Relaxed structures from a DFT study of interstitial Na at the coherent twin boundary on (111) in BN (F-43m)

They can include metastable forms and reference structures, such as a clean host or a free molecule. Learned potentials proposed many of the starting structures, and made any amorphous part.

A guest at one site (B192N192Na, charge +1), relaxed in r2SCAN:
385
Lattice="7.6573 -4.4209 0 0 8.8419 0 0 0 33.382" pbc="T T T"
N 6.382 -2.212 1.525
N 2.553 -0.001 1.525
N 5.106 -0.001 1.525
N 1.277 2.209 1.525
N 3.83 2.209 1.525
N 6.382 2.208 1.525
N 0.001 4.419 1.525
N 2.554 4.42 1.525
N 5.106 4.42 1.525
N 1.277 6.629 1.525
N 3.829 6.63 1.525
N 0.001 8.84 1.525
B 5.106 -2.949 2.037
B 3.829 -0.738 2.037
B 6.382 -0.738 2.037
B 0.001 1.472 2.037
B 2.554 1.472 2.037
B 5.106 1.472 2.038
B 1.278 3.683 2.037
B 3.831 3.683 2.037
B 6.382 3.682 2.037
B 0.001 5.892 2.037
B 2.553 5.893 2.038
B 1.277 8.103 2.037
N 5.105 -2.948 3.606
N 3.828 -0.737 3.606
N 6.381 -0.738 3.606
N 0.001 1.472 3.606
N 2.554 1.473 3.606
N 5.106 1.472 3.607
N 1.278 3.683 3.606
N 3.831 3.684 3.606
N 6.382 3.682 3.606
N 0.001 5.891 3.606
N 2.553 5.893 3.607
N 1.277 8.102 3.606
B 5.103 -1.474 4.115
B 1.278 0.735 4.115
B 3.829 0.736 4.117
B 6.382 0.734 4.117
B 0.001 2.947 4.115
B 2.556 2.947 4.115
B 5.107 2.946 4.117
B 1.278 5.155 4.117
B 3.83 5.157 4.117
B 6.381 5.156 4.115
B 0.001 7.363 4.115
B 2.552 7.367 4.117
N 5.1 -1.472 5.684
N 1.279 0.734 5.684
N 3.829 0.737 5.691
N 6.381 0.734 5.691
N 0.001 2.948 5.684
N 2.559 2.949 5.684
N 5.108 2.945 5.691
N 1.278 5.155 5.691
N 3.83 5.158 5.691
N 6.38 5.155 5.684
N 0.001 7.36 5.684
N 2.552 7.366 5.691
B 3.826 -2.21 6.2
B 6.374 -2.207 6.187
B 2.554 -0.002 6.198
B 5.102 0 6.2
B 1.285 2.213 6.187
B 3.833 2.211 6.2
B 6.383 2.205 6.2
B 0.001 4.42 6.198
B 2.557 4.421 6.2
B 5.106 4.419 6.198
B 1.277 6.626 6.2
B 0.001 8.831 6.187
N 6.37 -2.205 7.747
N 1.29 2.216 7.747
N 0.001 8.826 7.747
N 2.555 -0.002 7.776
N 5.101 0.001 7.778
N 3.835 2.211 7.778
N 6.382 2.203 7.778
N 0.001 4.421 7.776
N 2.558 4.422 7.778
N 5.104 4.418 7.776
N 1.278 6.624 7.778
N 3.825 6.632 7.778
B 0.001 1.472 8.211
B 3.828 -0.737 8.3
B 6.377 -0.728 8.276
B 2.565 1.472 8.276
B 5.106 1.472 8.3
B 1.282 3.693 8.276
B 3.832 3.684 8.3
B 6.376 3.673 8.276
B 0.001 5.891 8.3
B 2.553 5.893 8.3
B 5.095 5.892 8.276
B 1.283 8.094 8.276
N 0.001 1.472 9.7
N 3.82 -0.733 9.898
N 6.362 -0.714 9.875
N 2.585 1.477 9.875
N 5.106 1.472 9.896
N 1.298 3.707 9.875
N 3.84 3.688 9.898
N 6.371 3.653 9.875
N 0.001 5.881 9.898
N 2.553 5.893 9.896
N 5.075 5.898 9.875
N 1.288 8.074 9.875
B 6.26 -2.141 10.312
B 1.399 2.279 10.312
B 0.001 8.699 10.312
B 2.553 -0.001 10.421
B 5.086 0.015 10.426
B 3.854 2.218 10.426
B 6.377 2.183 10.426
B 0.001 4.419 10.421
B 2.573 4.436 10.426
B 5.107 4.42 10.421
B 1.282 6.604 10.426
B 3.805 6.639 10.426
Na 0.001 1.472 11.443
N 2.573 -0.013 12.003
N 5.089 0.016 12
N 3.853 2.215 12
N 6.376 2.186 12
N 0.001 4.442 12.003
N 2.57 4.437 12
N 5.086 4.408 12.003
N 1.284 6.607 12
N 3.806 6.636 12
N 6.244 -2.132 12.066
N 1.416 2.289 12.065
N 0.001 8.681 12.066
B 3.842 0.748 12.532
B 6.365 0.739 12.532
B 5.111 2.929 12.532
B 1.295 5.16 12.532
B 3.818 5.169 12.532
B 2.548 7.35 12.532
B 5.039 -1.437 12.558
B 1.386 0.673 12.625
B 2.62 2.984 12.558
B 0.001 3.071 12.625
B 6.274 5.094 12.625
B 0.001 7.29 12.558
N 5.084 -1.462 14.115
N 1.292 0.727 14.123
N 3.83 0.741 14.096
N 6.378 0.733 14.096
N 5.11 2.943 14.096
N 0.001 2.963 14.123
N 2.575 2.958 14.115
N 6.367 5.147 14.123
N 1.282 5.154 14.096
N 3.83 5.161 14.096
N 0.001 7.341 14.115
N 2.549 7.364 14.096
B 3.82 -0.733 14.636
B 6.365 -0.728 14.642
B 0.001 1.472 14.631
B 2.571 1.482 14.642
B 5.106 1.472 14.627
B 1.294 3.693 14.642
B 3.839 3.688 14.636
B 6.382 3.663 14.642
B 0.001 5.882 14.636
B 2.553 5.893 14.627
B 5.088 5.902 14.642
B 1.278 8.084 14.642
N 5.102 -2.946 16.186
N 3.823 -0.735 16.185
N 6.377 -0.736 16.186
N 0.001 1.472 16.177
N 2.558 1.475 16.186
N 5.106 1.472 16.18
N 1.282 3.685 16.186
N 3.836 3.686 16.185
N 6.383 3.678 16.186
N 0.001 5.885 16.185
N 2.553 5.893 16.18
N 1.277 8.098 16.186
B 3.826 -2.21 16.712
B 6.379 -2.21 16.71
B 2.553 -0.001 16.713
B 5.102 0.001 16.712
B 1.28 2.211 16.71
B 3.833 2.211 16.712
B 6.382 2.205 16.712
B 0.001 4.419 16.713
B 2.557 4.421 16.712
B 5.107 4.42 16.713
B 1.277 6.625 16.712
B 0.001 8.837 16.71
N 3.828 -2.211 18.261
N 6.382 -2.212 18.259
N 2.552 -0.001 18.261
N 5.104 -0.001 18.261
N 1.277 2.209 18.259
N 3.831 2.21 18.261
N 6.382 2.207 18.261
N 0.001 4.418 18.261
N 2.555 4.42 18.261
N 5.107 4.42 18.261
N 1.277 6.628 18.261
N 0.001 8.84 18.259
B 6.382 -3.686 18.786
B 5.105 -1.475 18.786
B 1.277 0.735 18.786
B 3.829 0.736 18.787
B 6.382 0.735 18.787
B 0.001 2.945 18.786
B 2.554 2.946 18.786
B 5.107 2.946 18.787
B 1.278 5.156 18.787
B 3.83 5.157 18.787
B 0.001 7.366 18.786
B 2.553 7.367 18.787
N 6.382 -3.685 20.337
N 5.106 -1.475 20.337
N 1.277 0.735 20.337
N 3.829 0.735 20.337
N 6.382 0.735 20.337
N 0.001 2.945 20.337
N 2.553 2.946 20.337
N 5.106 2.946 20.337
N 1.277 5.156 20.337
N 3.83 5.156 20.337
N 0.001 7.367 20.337
N 2.553 7.367 20.337
B 5.106 -2.949 20.862
B 3.83 -0.738 20.862
B 6.382 -0.739 20.862
B 0.001 1.472 20.862
B 2.553 1.472 20.862
B 5.106 1.472 20.862
B 1.277 3.682 20.862
B 3.83 3.683 20.862
B 6.382 3.683 20.862
B 0.001 5.893 20.862
B 2.553 5.893 20.862
B 1.277 8.104 20.862
N 3.83 -0.738 22.414
N 6.382 -0.739 22.414
N 0.001 1.472 22.415
N 2.553 1.472 22.414
N 5.106 1.472 22.415
N 1.277 3.682 22.414
N 3.83 3.683 22.414
N 6.382 3.683 22.414
N 0.001 5.893 22.414
N 2.553 5.893 22.415
N 5.106 5.893 22.414
N 1.277 8.104 22.414
B 6.382 -2.212 22.937
B 2.553 -0.002 22.937
B 5.106 -0.002 22.937
B 1.277 2.209 22.937
B 3.83 2.209 22.937
B 6.382 2.209 22.937
B 0.001 4.419 22.937
B 2.553 4.419 22.937
B 5.106 4.419 22.937
B 1.277 6.63 22.937
B 3.83 6.63 22.937
B 0.001 8.84 22.937
N 6.382 -2.212 24.492
N 2.553 -0.002 24.492
N 5.106 -0.002 24.492
N 1.277 2.209 24.492
N 3.83 2.209 24.492
N 6.382 2.209 24.492
N 0.001 4.419 24.492
N 2.553 4.419 24.492
N 5.106 4.419 24.492
N 1.277 6.63 24.492
N 3.83 6.63 24.492
N 0.001 8.84 24.492
B 5.106 -1.475 25.017
B 1.277 0.735 25.017
B 3.83 0.735 25.017
B 6.382 0.735 25.017
B 0.001 2.946 25.017
B 2.553 2.946 25.017
B 5.106 2.946 25.017
B 1.277 5.156 25.017
B 3.83 5.156 25.017
B 6.382 5.156 25.017
B 0.001 7.367 25.017
B 2.553 7.367 25.017
N 5.106 -1.475 26.587
N 1.277 0.735 26.587
N 3.83 0.735 26.587
N 6.382 0.735 26.587
N 0.001 2.946 26.587
N 2.553 2.946 26.587
N 5.106 2.946 26.587
N 1.277 5.156 26.587
N 3.83 5.156 26.587
N 6.382 5.156 26.587
N 0.001 7.367 26.587
N 2.553 7.367 26.587
B 6.382 -2.212 27.109
B 2.553 -0.002 27.109
B 5.106 -0.002 27.109
B 1.277 2.209 27.109
B 3.83 2.209 27.109
B 6.382 2.209 27.109
B 0.001 4.419 27.109
B 2.553 4.419 27.109
B 5.106 4.419 27.109
B 1.277 6.63 27.109
B 3.83 6.63 27.109
B 0.001 8.84 27.109
N 6.382 -2.212 28.667
N 2.553 -0.002 28.667
N 5.106 -0.002 28.667
N 1.277 2.209 28.667
N 3.83 2.209 28.667
N 6.382 2.209 28.667
N 0.001 4.419 28.667
N 2.553 4.419 28.667
N 5.106 4.419 28.667
N 1.277 6.63 28.667
N 3.83 6.63 28.667
N 0.001 8.84 28.667
B 3.83 -0.738 29.185
B 6.382 -0.738 29.185
B 0.001 1.472 29.185
B 2.553 1.472 29.185
B 5.106 1.472 29.185
B 1.277 3.683 29.185
B 3.83 3.683 29.185
B 6.382 3.683 29.185
B 0.001 5.893 29.185
B 2.553 5.893 29.185
B 5.106 5.893 29.185
B 1.277 8.103 29.185
N 3.83 -0.738 30.747
N 6.382 -0.738 30.747
N 0.001 1.472 30.747
N 2.553 1.472 30.747
N 5.106 1.472 30.747
N 1.277 3.683 30.747
N 3.83 3.683 30.747
N 6.382 3.683 30.747
N 0.001 5.893 30.747
N 2.553 5.893 30.747
N 5.106 5.893 30.747
N 1.277 8.103 30.747
B 5.106 -1.475 31.263
B 1.277 0.735 31.263
B 3.83 0.735 31.263
B 6.382 0.735 31.263
B 0.001 2.946 31.263
B 2.553 2.946 31.263
B 5.106 2.946 31.263
B 1.277 5.156 31.263
B 3.83 5.156 31.263
B 6.382 5.156 31.263
B 0.001 7.367 31.263
B 2.553 7.367 31.263
N 5.106 -1.475 32.827
N 1.277 0.735 32.827
N 3.83 0.735 32.827
N 6.382 0.735 32.827
N 0.001 2.946 32.827
N 2.554 2.946 32.827
N 5.106 2.946 32.827
N 1.277 5.156 32.827
N 3.83 5.156 32.827
N 6.382 5.156 32.827
N 0.001 7.367 32.827
N 2.553 7.367 32.827
B 6.382 -2.212 33.341
B 2.553 -0.001 33.341
B 5.106 -0.002 33.341
B 1.277 2.209 33.341
B 3.83 2.209 33.341
B 6.382 2.209 33.341
B 0.001 4.419 33.341
B 2.554 4.419 33.341
B 5.106 4.419 33.341
B 1.277 6.63 33.341
B 3.83 6.63 33.341
B 0.001 8.84 33.341

A guest at one site (B192N192Na, charge +1), relaxed in r2SCAN:
385
Lattice="7.6573 -4.4209 0 0 8.8419 0 0 0 33.382" pbc="T T T"
N 6.38 -2.211 1.529
N 2.551 -0.001 1.53
N 5.104 -0.001 1.53
N 7.656 -0.001 1.529
N 1.275 2.21 1.53
N 3.828 2.21 1.53
N 6.38 2.21 1.529
N 2.551 4.42 1.53
N 5.104 4.42 1.529
N 7.656 4.42 1.53
N 1.275 6.631 1.529
N 3.828 6.631 1.529
B 7.656 -2.948 2.043
B 3.828 -0.737 2.043
B 6.38 -0.737 2.043
B 2.551 1.473 2.044
B 5.104 1.473 2.043
B 7.656 1.473 2.043
B 1.275 3.683 2.043
B 3.828 3.683 2.043
B 6.38 3.683 2.043
B 2.551 5.894 2.043
B 5.104 5.894 2.043
B 1.275 8.105 2.043
N 7.656 -2.948 3.611
N 3.828 -0.737 3.611
N 6.38 -0.738 3.61
N 2.551 1.473 3.611
N 5.104 1.473 3.611
N 7.656 1.473 3.61
N 1.275 3.683 3.611
N 3.828 3.683 3.611
N 6.38 3.683 3.61
N 2.551 5.894 3.61
N 5.104 5.894 3.61
N 1.275 8.105 3.611
B 5.104 -1.474 4.122
B 7.656 -1.474 4.123
B 1.275 0.736 4.123
B 3.828 0.736 4.123
B 6.38 0.736 4.122
B 2.551 2.947 4.123
B 5.104 2.947 4.123
B 7.656 2.947 4.122
B 1.275 5.157 4.122
B 3.828 5.157 4.122
B 6.38 5.157 4.122
B 2.551 7.368 4.123
N 5.104 -1.474 5.691
N 7.656 -1.474 5.693
N 1.275 0.736 5.694
N 3.828 0.736 5.694
N 6.38 0.736 5.691
N 2.551 2.947 5.694
N 5.104 2.947 5.693
N 7.656 2.946 5.691
N 1.275 5.157 5.691
N 3.828 5.157 5.691
N 6.38 5.157 5.691
N 2.551 7.368 5.693
B 6.38 -2.212 6.202
B 2.551 -0.001 6.204
B 5.105 -0.001 6.202
B 7.656 0 6.202
B 1.275 2.21 6.204
B 3.828 2.21 6.204
B 6.38 2.209 6.202
B 2.551 4.421 6.202
B 5.104 4.421 6.202
B 7.655 4.42 6.202
B 1.275 6.631 6.202
B 3.828 6.631 6.202
N 3.829 -2.211 7.773
N 6.38 -2.212 7.773
N 2.551 -0.001 7.777
N 5.107 -0.002 7.773
N 1.275 2.21 7.777
N 3.828 2.21 7.777
N 6.381 2.209 7.773
N 0 4.421 7.773
N 2.551 4.424 7.773
N 5.103 4.421 7.773
N 7.653 4.419 7.773
N 1.274 6.631 7.773
B 7.652 -2.95 8.286
B 3.832 -0.74 8.286
B 6.385 -0.741 8.286
B 2.551 1.473 8.292
B 5.108 1.471 8.286
B 7.656 1.473 8.29
B 1.275 3.688 8.286
B 3.828 3.688 8.286
B 6.375 3.68 8.286
B 2.551 5.9 8.286
B 5.104 5.894 8.29
B 1.271 8.102 8.286
N 7.648 -2.954 9.871
N 3.837 -0.742 9.871
N 6.391 -0.743 9.873
N 2.551 1.473 9.884
N 5.113 1.467 9.871
N 7.656 1.473 9.881
N 1.276 3.694 9.871
N 3.827 3.694 9.871
N 6.37 3.677 9.873
N 2.551 5.906 9.873
N 5.104 5.894 9.881
N 1.265 8.1 9.871
B 3.833 -2.21 10.397
B 6.378 -2.216 10.397
B 2.551 -0.019 10.373
B 5.125 -0.013 10.367
B 1.26 2.219 10.373
B 3.843 2.219 10.373
B 6.382 2.205 10.397
B 0.002 4.425 10.397
B 2.551 4.444 10.367
B 5.101 4.425 10.397
B 7.636 4.408 10.367
B 1.27 6.632 10.397
N 2.551 -0.077 11.921
N 1.209 2.248 11.921
N 3.893 2.248 11.92
N 3.838 -2.21 11.979
N 6.376 -2.221 11.979
N 5.173 -0.04 11.95
N 6.384 2.2 11.979
N 0.005 4.429 11.979
N 5.098 4.429 11.979
N 7.587 4.38 11.95
N 2.551 4.5 11.95
N 1.265 6.632 11.979
B 1.101 0.636 12.424
B 4.002 0.636 12.424
B 2.551 3.148 12.424
B 5.119 -1.504 12.509
B 7.634 -1.461 12.5
B 6.413 0.737 12.509
B 7.641 2.917 12.509
B 5.127 2.96 12.5
B 1.258 5.185 12.509
B 3.845 5.185 12.509
B 6.347 5.158 12.509
B 2.551 7.341 12.5
Na 2.551 1.473 13.045
N 2.551 -1.47 14.077
N 5.114 -1.484 14.077
N 1.203 0.694 14.14
N 3.9 0.694 14.14
N 6.394 0.732 14.077
N 0.003 2.945 14.077
N 5.1 2.945 14.077
N 7.646 2.936 14.077
N 2.551 3.031 14.14
N 1.272 5.171 14.077
N 3.831 5.171 14.077
N 6.366 5.153 14.077
B 7.626 -2.951 14.628
B 3.846 -0.762 14.628
B 6.386 -0.741 14.609
B 5.134 1.47 14.628
B 7.656 1.473 14.61
B 1.263 3.711 14.628
B 3.84 3.711 14.628
B 6.374 3.68 14.609
B 2.551 5.901 14.609
B 5.104 5.894 14.61
B 1.257 8.08 14.628
B 2.551 1.473 14.831
N 7.647 -2.944 16.183
N 3.828 -0.747 16.183
N 6.379 -0.737 16.17
N 5.113 1.477 16.183
N 7.656 1.473 16.171
N 1.267 3.689 16.183
N 3.836 3.689 16.183
N 6.382 3.684 16.17
N 2.551 5.892 16.17
N 5.104 5.894 16.171
N 1.274 8.095 16.183
N 2.551 1.473 16.261
B 6.374 -2.208 16.706
B 2.551 -0.03 16.734
B 5.107 -0.003 16.707
B 7.651 0.003 16.706
B 1.25 2.224 16.734
B 3.853 2.224 16.734
B 6.386 2.213 16.706
B 2.551 4.424 16.707
B 5.11 4.424 16.706
B 7.653 4.418 16.707
B 1.275 6.624 16.706
B 3.828 6.624 16.706
N 6.377 -2.209 18.259
N 2.551 -0.009 18.27
N 5.104 -0.001 18.258
N 7.653 0.001 18.259
N 1.268 2.214 18.27
N 3.835 2.214 18.27
N 6.383 2.212 18.259
N 2.551 4.421 18.258
N 5.107 4.422 18.259
N 7.656 4.42 18.258
N 1.276 6.627 18.259
N 3.827 6.627 18.259
B 6.38 -3.683 18.787
B 5.103 -1.475 18.787
B 7.65 -1.471 18.792
B 1.272 0.734 18.791
B 3.831 0.734 18.791
B 6.38 0.738 18.787
B 2.551 2.951 18.791
B 5.11 2.95 18.792
B 1.274 5.156 18.787
B 3.829 5.156 18.787
B 0 7.367 18.787
B 2.551 7.36 18.792
N 6.381 -3.684 20.338
N 5.103 -1.474 20.338
N 7.654 -1.473 20.34
N 1.275 0.736 20.339
N 3.828 0.736 20.339
N 6.38 0.737 20.338
N 2.551 2.947 20.339
N 5.106 2.948 20.34
N 1.275 5.156 20.338
N 3.828 5.156 20.338
N 0 7.368 20.338
N 2.551 7.365 20.34
B 7.655 -2.947 20.865
B 3.828 -0.739 20.865
B 6.379 -0.737 20.865
B 2.551 1.473 20.865
B 5.105 1.474 20.865
B 7.656 1.473 20.864
B 1.274 3.684 20.865
B 3.829 3.684 20.865
B 6.382 3.684 20.865
B 2.551 5.892 20.865
B 5.104 5.894 20.864
B 1.275 8.103 20.865
N 7.656 -2.948 22.417
N 3.828 -0.738 22.417
N 6.379 -0.737 22.417
N 2.551 1.473 22.416
N 5.104 1.473 22.417
N 7.656 1.473 22.416
N 1.275 3.684 22.417
N 3.828 3.684 22.417
N 6.381 3.684 22.417
N 2.551 5.893 22.417
N 5.104 5.894 22.416
N 1.275 8.104 22.417
B 6.38 -2.211 22.941
B 2.551 -0.001 22.941
B 5.104 -0.001 22.941
B 7.656 0 22.941
B 1.275 2.21 22.941
B 3.828 2.21 22.941
B 6.38 2.21 22.941
B 2.551 4.42 22.941
B 5.104 4.42 22.941
B 7.656 4.42 22.941
B 1.275 6.63 22.941
B 3.828 6.63 22.941
N 6.38 -2.211 24.494
N 2.551 -0.001 24.494
N 5.104 -0.001 24.495
N 7.656 -0.001 24.494
N 1.275 2.21 24.494
N 3.828 2.21 24.494
N 6.38 2.21 24.494
N 2.551 4.42 24.495
N 5.104 4.42 24.494
N 7.656 4.42 24.495
N 1.275 6.631 24.494
N 3.828 6.631 24.494
B 5.104 -1.474 25.022
B 7.656 -1.474 25.022
B 1.275 0.736 25.022
B 3.828 0.736 25.022
B 6.38 0.736 25.022
B 2.551 2.947 25.022
B 5.104 2.947 25.022
B 7.656 2.947 25.022
B 1.275 5.157 25.022
B 3.828 5.157 25.022
B 6.38 5.157 25.022
B 2.551 7.368 25.022
N 5.104 -1.474 26.59
N 7.656 -1.474 26.59
N 1.275 0.736 26.59
N 3.828 0.736 26.59
N 6.38 0.736 26.59
N 2.551 2.947 26.59
N 5.104 2.947 26.59
N 7.656 2.947 26.59
N 1.275 5.157 26.59
N 3.828 5.157 26.59
N 6.38 5.157 26.59
N 2.551 7.368 26.59
B 6.38 -2.211 27.114
B 2.551 -0.001 27.114
B 5.104 -0.001 27.114
B 7.656 -0.001 27.114
B 1.275 2.21 27.114
B 3.828 2.21 27.114
B 6.38 2.21 27.114
B 2.551 4.42 27.114
B 5.104 4.42 27.114
B 7.656 4.42 27.114
B 1.275 6.631 27.114
B 3.828 6.631 27.114
N 6.38 -2.211 28.671
N 2.551 -0.001 28.671
N 5.104 -0.001 28.671
N 7.656 -0.001 28.671
N 1.275 2.21 28.671
N 3.828 2.21 28.671
N 6.38 2.21 28.671
N 2.551 4.42 28.671
N 5.104 4.42 28.671
N 7.656 4.42 28.671
N 1.275 6.631 28.671
N 3.828 6.631 28.671
B 7.656 -2.948 29.19
B 3.828 -0.737 29.19
B 6.38 -0.737 29.19
B 2.551 1.473 29.19
B 5.104 1.473 29.19
B 7.656 1.473 29.19
B 1.275 3.684 29.19
B 3.828 3.684 29.19
B 6.38 3.684 29.19
B 2.551 5.894 29.19
B 5.104 5.894 29.19
B 1.275 8.104 29.19
N 7.656 -2.948 30.751
N 3.828 -0.737 30.751
N 6.38 -0.737 30.751
N 2.551 1.473 30.751
N 5.104 1.473 30.751
N 7.656 1.473 30.751
N 1.275 3.684 30.751
N 3.828 3.684 30.751
N 6.38 3.684 30.751
N 2.551 5.894 30.751
N 5.104 5.894 30.751
N 1.275 8.104 30.751
B 5.104 -1.474 31.268
B 7.656 -1.474 31.268
B 1.275 0.736 31.268
B 3.828 0.736 31.268
B 6.38 0.736 31.268
B 2.551 2.947 31.268
B 5.104 2.947 31.268
B 7.656 2.947 31.268
B 1.275 5.157 31.268
B 3.828 5.157 31.268
B 6.38 5.157 31.268
B 2.551 7.368 31.268
N 5.104 -1.474 32.831
N 7.656 -1.474 32.831
N 1.275 0.736 32.831
N 3.828 0.736 32.831
N 6.38 0.736 32.831
N 2.551 2.947 32.831
N 5.104 2.947 32.831
N 7.656 2.947 32.831
N 1.275 5.157 32.831
N 3.828 5.157 32.831
N 6.38 5.157 32.831
N 2.551 7.368 32.831
B 6.38 -2.211 33.346
B 2.551 -0.001 33.347
B 5.104 -0.001 33.347
B 7.656 -0.001 33.346
B 1.275 2.21 33.347
B 3.828 2.21 33.347
B 6.38 2.21 33.346
B 2.551 4.42 33.347
B 5.104 4.42 33.346
B 7.656 4.42 33.347
B 1.275 6.631 33.346
B 3.828 6.631 33.346
